Relaxed crystal structures

CaLa5Se8 (I-4), relaxed in r2SCAN+rVV10:
{"group": "I-4", "cell": {"a": 9.025, "c": 9.063}, "sites": [["Ca", "2a", 0, 0, 0], ["La", "2c", 0, 0.5, 0.25], ["La", "8g", 0.1273, 0.2493, 0.6292], ["Se", "8g", 0.0709, 0.3207, 0.9528], ["Se", "8g", 0.0764, 0.1759, 0.3051]]}

Nd5ErS8 (I-4), relaxed in r2SCAN+rVV10:
{"group": "I-4", "cell": {"a": 8.453, "c": 8.583}, "sites": [["Nd", "2a", 0, 0, 0], ["Nd", "8g", 0.1179, 0.2504, 0.6239], ["Er", "2c", 0, 0.5, 0.25], ["S", "8g", 0.0715, 0.1857, 0.2979], ["S", "8g", 0.0758, 0.3246, 0.9508]]}

CaLa5S8 (I-4), relaxed in r2SCAN+rVV10:
{"group": "I-4", "cell": {"a": 8.685, "c": 8.716}, "sites": [["Ca", "2a", 0, 0, 0], ["La", "2c", 0, 0.5, 0.25], ["La", "8g", 0.1281, 0.2489, 0.6295], ["S", "8g", 0.0705, 0.3205, 0.9527], ["S", "8g", 0.0767, 0.1759, 0.3053]]}

SrLa5Se8 (I-4), relaxed in r2SCAN+rVV10:
{"group": "I-4", "cell": {"a": 9.095, "c": 9.073}, "sites": [["Sr", "2a", 0, 0, 0], ["La", "2c", 0, 0.5, 0.25], ["La", "8g", 0.1274, 0.2499, 0.6285], ["Se", "8g", 0.0741, 0.3273, 0.9507], ["Se", "8g", 0.0756, 0.1768, 0.3055]]}

Sr8HgBi5 (I-4), relaxed in r2SCAN+rVV10:
{"group": "I-4", "cell": {"a": 10.097, "c": 10.135}, "sites": [["Sr", "8g", 0.0754, 0.3315, 0.9493], ["Sr", "8g", 0.0734, 0.1837, 0.3139], ["Hg", "2a", 0, 0, 0], ["Bi", "2c", 0, 0.5, 0.25], ["Bi", "8g", 0.1351, 0.2539, 0.6302]]}

Sr8HgBi5 (I-4), relaxed in LDA:
{"group": "I-4", "cell": {"a": 9.886, "c": 9.91}, "sites": [["Sr", "8g", 0.0737, 0.3303, 0.9518], ["Sr", "8g", 0.0764, 0.1822, 0.3132], ["Hg", "2a", 0, 0, 0], ["Bi", "2c", 0, 0.5, 0.25], ["Bi", "8g", 0.1318, 0.2513, 0.6323]]}

La5YS8 (I-4), relaxed in r2SCAN+rVV10:
{"group": "I-4", "cell": {"a": 8.633, "c": 8.69}, "sites": [["La", "2a", 0, 0, 0], ["La", "8g", 0.1252, 0.2513, 0.6242], ["Y", "2c", 0, 0.5, 0.25], ["S", "8g", 0.0711, 0.184, 0.2979], ["S", "8g", 0.0761, 0.3268, 0.9524]]}
